Relaxed structures from a DFT study of Co at the coincidence interface of Ru(0001) with β-Si3N4(0001)

They can include metastable forms and reference structures, such as a clean host or a free molecule. Learned potentials proposed many of the starting structures, and made any amorphous part.

A slab (CoN96Ru150Si72, net moment 1.1 μB), relaxed in r2SCAN with the first 67 atoms held:
319
Lattice="13.5215 0 0 -6.7608 11.71 0 0 0 35.77" pbc="T T F"
N 11.282 1.07 15.294
N 2.063 1.39 15.295
N 6.953 1.432 15.294
N 4.525 4.998 15.295
N 0.169 5.326 15.295
N 8.827 5.316 15.28
N -2.257 8.893 15.28
N 2.044 9.211 15.294
N 6.948 9.215 15.28
Si 5.221 1.648 15.429
Si -1.186 2.462 15.429
Si 9.543 3.704 15.356
Si -1.563 5.524 15.421
Si 5.563 6.399 15.421
Si 2.723 7.604 15.429
Si 5.194 9.401 15.356
Si -1.219 10.318 15.356
Si -4.003 11.5 15.421
N 4.496 0.027 15.486
N -2.228 3.9 15.486
N 4.488 7.787 15.486
N 9.013 0.001 16.692
Si 10.805 0.17 16.692
Si 7.971 1.469 16.692
N 8.974 2.833 16.679
N 2.252 3.904 16.69
Si 8.375 6.158 16.708
N -4.508 7.808 16.66
Si -2.761 8.08 16.708
Si 7.904 9.185 16.708
Si 1.502 10.075 16.692
N -0.181 10.261 16.679
N 4.724 10.329 16.679
Si 1.597 2.174 16.758
N -0.166 2.264 16.848
N 4.882 2.631 16.848
Si 4.079 4.202 16.758
Si 1.082 5.337 16.758
N 2.041 6.818 16.848
N -2.109 6.414 16.856
N 6.606 6.427 16.856
N -4.501 10.583 16.856
Ru -3.128 5.488 18.645
Ru 6.313 7.772 18.645
Ru -3.189 10.163 18.645
Ru 2.24 0.791 18.666
Ru -0.457 0.888 18.69
Ru 6.22 3.066 18.69
Ru 9.002 3.11 18.708
Ru 4.955 5.45 18.666
Ru 7.588 5.405 18.734
Ru -0.438 5.472 18.666
Ru -1.716 7.775 18.734
Ru 0.995 7.76 18.69
Ru -0.434 10.147 18.708
Ru -5.877 10.243 18.734
Ru 4.95 10.166 18.708
Ru 4.944 0.763 18.763
Ru 3.578 3.05 18.85
Ru -1.814 3.144 18.763
Ru 0.849 3.183 18.85
Ru 2.329 5.48 18.85
Ru -4.508 7.808 18.815
Ru 3.627 7.806 18.763
Ru 7.614 0.785 18.866
Ru 10.392 0.82 18.866
Ru 2.272 10.108 18.866
Co -4.392 9.369 6.18
N 4.487 0.039 6.497
N -2.247 3.891 6.497
N 4.568 7.814 6.5
N 11.262 1.053 6.69
N 2.002 1.375 6.697
N 6.958 1.422 6.714
N 4.489 4.963 6.705
N 0.219 5.316 6.696
N 8.818 5.327 6.697
N -2.447 8.96 6.69
N 2.092 9.229 6.688
N 7.078 9.27 6.67
Si -4.126 11.577 6.654
Si 12.101 2.396 6.94
Si 9.579 3.932 6.937
Si -1.361 5.334 6.941
Si 5.329 6.301 6.947
Si 2.858 7.848 6.948
Si 5.462 9.274 6.898
Si -1.49 10.288 6.902
Si 5.367 1.442 6.954
Si 10.769 0.179 8.04
Si 7.972 1.414 8.048
Si 1.561 2.258 8.026
Si 1.229 5.312 8.045
Si 1.535 10.086 8.027
N 9.064 2.841 8.143
N 2.253 3.893 8.07
Si 3.996 4.078 8.058
Si 8.287 6.166 8.057
N -2.051 6.358 8.134
N 2.313 6.747 8.14
N 8.992 7.792 8.062
Si -2.774 7.982 8.082
N 4.754 10.237 8.122
N -0.262 10.251 8.098
N 2.253 11.694 8.067
N 4.698 2.448 8.165
N -0.233 2.52 8.154
N 6.525 6.423 8.157
Si 7.958 9.258 8.177
N -4.503 10.648 8.2
N -2.251 3.91 9.544
N 11.293 0.998 9.562
N 1.994 1.431 9.571
N 7.008 1.463 9.57
Si 5.247 1.619 9.621
Si -1.212 2.448 9.614
Si 9.498 3.727 9.609
N 4.53 4.904 9.575
N 8.739 5.324 9.567
N 0.251 5.383 9.566
Si -1.502 5.527 9.618
Si 5.53 6.347 9.628
Si 2.718 7.629 9.617
N 4.493 7.797 9.55
N -2.229 8.799 9.559
N 1.977 9.229 9.556
N 6.969 9.249 9.613
Si 5.216 9.414 9.616
Si -1.221 10.254 9.592
Si -4.021 11.55 9.591
N -2.24 11.702 9.55
Si 10.764 0.187 11.003
Si 7.975 1.424 11.005
Si 1.539 2.288 11.002
N -0.228 2.468 11.045
N 4.74 2.471 11.05
N 9.015 2.862 11.028
N 2.253 3.903 11.02
Si 4.007 4.082 11.013
Si 1.217 5.327 11.01
Si 8.289 6.194 11.003
N -2.022 6.375 11.041
N 6.528 6.369 11.047
N 2.245 6.768 11.046
N 9.011 7.808 10.995
Si -2.754 7.985 11.005
Si 7.984 9.246 11.03
Si 1.535 10.094 10.997
N -0.229 10.264 11.014
N 4.72 10.275 11.027
N -4.509 10.68 11.044
N 2.251 11.707 11.013
N 11.289 1.03 12.446
N 6.985 1.454 12.45
N 8.771 5.326 12.44
N -2.238 8.837 12.437
N 2.006 9.224 12.444
N 4.505 0.002 12.495
N 2.01 1.423 12.456
Si 5.223 1.618 12.5
Si -1.209 2.473 12.497
Si 9.514 3.717 12.468
N -2.251 3.905 12.492
N 4.523 4.933 12.457
N 0.224 5.354 12.454
Si -1.534 5.517 12.496
Si 5.543 6.373 12.499
Si 2.744 7.617 12.498
N 4.505 7.802 12.493
N 6.983 9.261 12.453
Si 5.218 9.418 12.471
Si -1.216 10.285 12.461
Si -4.014 11.528 12.492
N 9.013 0 13.913
Si 10.775 0.183 13.882
Si 7.975 1.436 13.883
Si 1.538 2.286 13.893
N -0.22 2.463 13.941
N 4.736 2.484 13.942
N 9.019 2.867 13.893
N 2.252 3.904 13.921
Si 4.01 4.093 13.896
Si 1.209 5.331 13.895
Si 8.296 6.196 13.874
N -2.031 6.38 13.936
N 6.539 6.375 13.938
N 2.24 6.765 13.941
N -4.508 7.809 13.89
Si -2.752 7.993 13.874
Si 7.978 9.239 13.881
Si 1.528 10.092 13.88
N -0.233 10.28 13.889
N 4.729 10.273 13.894
N -4.509 10.668 13.939
Ru 0.914 1.538 20.808
Ru 3.59 1.502 20.829
Ru 6.286 1.565 20.815
Ru 11.734 1.575 20.816
Ru -0.495 3.942 20.829
Ru 4.968 3.925 20.808
Ru 7.649 3.887 20.795
Ru 10.34 3.919 20.768
Ru 0.873 6.242 20.806
Ru 9.008 6.202 20.791
Ru 3.661 6.261 20.828
Ru -3.117 8.603 20.791
Ru -0.434 8.584 20.795
Ru 2.259 8.562 20.817
Ru 4.985 8.6 20.769
Ru 7.627 8.61 20.791
Ru -1.807 10.896 20.767
Ru 6.304 10.945 20.794
Ru 8.991 1.58 20.888
Ru 2.252 3.901 20.854
Ru -1.828 6.235 20.871
Ru 6.312 6.271 20.871
Ru -4.489 10.912 20.87
Ru 0.894 10.898 20.888
Ru 3.634 10.936 20.889
Ru 2.248 0.773 22.945
Ru 0.883 3.117 22.949
Ru 3.617 3.111 22.948
Ru -0.456 5.471 22.944
Ru 2.256 5.482 22.948
Ru 4.964 5.465 22.944
Ru 7.664 5.461 22.939
Ru 10.348 5.459 22.947
Ru -1.802 7.811 22.94
Ru 6.312 7.824 22.947
Ru -3.144 10.14 22.947
Ru 7.656 10.149 22.94
Ru 4.962 0.764 22.965
Ru 7.645 0.776 22.958
Ru 10.369 0.796 22.958
Ru 13.065 0.784 22.954
Ru 6.306 3.118 22.953
Ru 9.012 3.144 22.954
Ru 11.701 3.128 22.964
Ru 0.906 7.809 22.953
Ru 3.616 7.818 22.965
Ru 9.013 7.807 22.959
Ru -0.471 10.138 22.955
Ru 2.265 10.14 22.957
Ru 4.976 10.14 22.955
Ru 0.903 1.561 25.111
Ru 3.601 1.559 25.109
Ru 6.306 1.562 25.114
Ru 9.012 1.56 25.114
Ru 11.722 1.56 25.115
Ru -0.451 3.903 25.109
Ru 2.252 3.901 25.088
Ru 4.954 3.903 25.111
Ru 7.659 3.904 25.107
Ru 10.362 3.905 25.112
Ru -1.807 6.243 25.115
Ru 0.899 6.239 25.111
Ru 3.606 6.24 25.11
Ru 6.31 6.246 25.114
Ru 9.01 6.242 25.103
Ru -3.154 8.584 25.102
Ru -0.453 8.583 25.107
Ru 2.251 8.579 25.114
Ru 4.961 8.587 25.113
Ru 7.661 8.587 25.102
Ru -4.507 10.923 25.116
Ru -1.806 10.922 25.113
Ru 0.901 10.925 25.115
Ru 3.605 10.927 25.116
Ru 6.312 10.928 25.109
Ru -0.449 0.777 27.248
Ru 2.252 0.777 27.237
Ru 4.955 0.775 27.25
Ru 7.661 0.777 27.24
Ru 10.365 0.777 27.241
Ru 0.9 3.119 27.241
Ru 3.604 3.118 27.241
Ru 6.307 3.121 27.248
Ru 9.011 3.121 27.241
Ru -0.452 5.46 27.237
Ru 2.253 5.461 27.24
Ru 4.956 5.461 27.236
Ru 7.662 5.462 27.239
Ru 10.363 5.463 27.242
Ru -1.807 7.803 27.24
Ru 0.898 7.801 27.249
Ru 6.311 7.804 27.242
Ru -3.157 10.142 27.242
Ru -0.452 10.142 27.241
Ru 2.252 10.144 27.242
Ru 4.958 10.146 27.241
Ru 7.661 10.142 27.24
Ru 11.717 3.121 27.251
Ru 3.606 7.802 27.251
Ru 9.013 7.803 27.253
Ru 0.899 1.561 29.289
Ru 3.605 1.556 29.288
Ru 6.309 1.559 29.288
Ru 9.012 1.557 29.288
Ru 11.719 1.556 29.288
Ru -0.453 3.898 29.288
Ru 2.253 3.899 29.281
Ru 4.953 3.897 29.288
Ru 7.662 3.9 29.287
Ru 10.364 3.901 29.288
Ru -1.803 6.241 29.293
Ru 0.904 6.24 29.288
Ru 3.604 6.242 29.288
Ru 6.307 6.24 29.293
Ru 9.012 6.241 29.29
Ru -3.156 8.583 29.29
Ru -0.454 8.584 29.288
Ru 2.25 8.58 29.288
Ru 4.96 8.584 29.288
Ru 7.661 8.583 29.29
Ru -4.509 10.927 29.294
Ru -1.806 10.922 29.288
Ru 0.901 10.926 29.288
Ru 3.603 10.926 29.289
Ru 6.31 10.923 29.287
